Relaxed point defects in Fe8Co2Ge (C2/m)

Each is one defect in a periodic cell, named by the atoms that it adds and removes. Nearby atoms may have rearranged, and its site needn't be the most stable one. Unless it was free, the lattice is the bulk crystal's, which may come from another functional.

One interstitial H atom (Co8Fe32Ge4H, net moment 99.9 μB), relaxed in r2SCAN with the lattice free:
45
Lattice="-5.5991 -1.4617 -6.0834 7.2981 -4.3845 -0.0414 -7.2952 -7.3026 0.0372" pbc="T T T"
Ge -5.601 -4.383 -6.078
Fe -8.408 -10.221 -5.486
Fe -1.106 -8.771 -5.517
Fe -8.407 -7.309 -5.477
Fe -1.112 -5.849 -5.522
Fe -3.826 -11.69 -4.982
Fe -3.834 -8.772 -4.979
Fe -3.833 -5.849 -4.975
Fe -3.825 -2.93 -4.978
Fe 0.549 -4.356 -4.473
Fe -6.735 -8.771 -4.375
Fe 0.561 -7.316 -4.417
Fe -6.738 -5.849 -4.368
Co -2.23 -10.23 -3.875
Co -2.237 -7.314 -3.875
Co -2.233 -4.386 -3.874
Co -9.52 -8.766 -3.835
Fe -5.013 -7.31 -3.355
Fe 2.344 -5.875 -3.406
Fe -5.012 -4.388 -3.352
Fe -5.008 -10.225 -3.349
H 0.856 -5.184 -3.067
Fe -0.577 -8.77 -2.745
Fe -7.872 -7.307 -2.704
Fe -0.634 -5.873 -2.731
Fe -0.577 -2.921 -2.745
Co 3.945 -4.387 -2.26
Co -3.36 -8.77 -2.225
Co -3.364 -5.848 -2.223
Co -3.35 -2.932 -2.219
Fe -6.15 -8.769 -1.684
Fe 1.15 -7.315 -1.721
Fe -6.148 -5.846 -1.689
Fe 1.161 -4.357 -1.66
Fe -1.756 -10.227 -1.123
Fe -1.763 -7.311 -1.118
Fe -1.759 -4.389 -1.113
Fe -1.754 -1.463 -1.116
Fe -4.483 -7.305 -0.581
Fe 2.822 -5.851 -0.613
Fe -4.48 -4.385 -0.579
Fe 2.823 -2.92 -0.611
Ge 0.013 -8.765 -0.019
Ge -7.284 -7.305 0.029
Ge 0 -5.849 -0.003
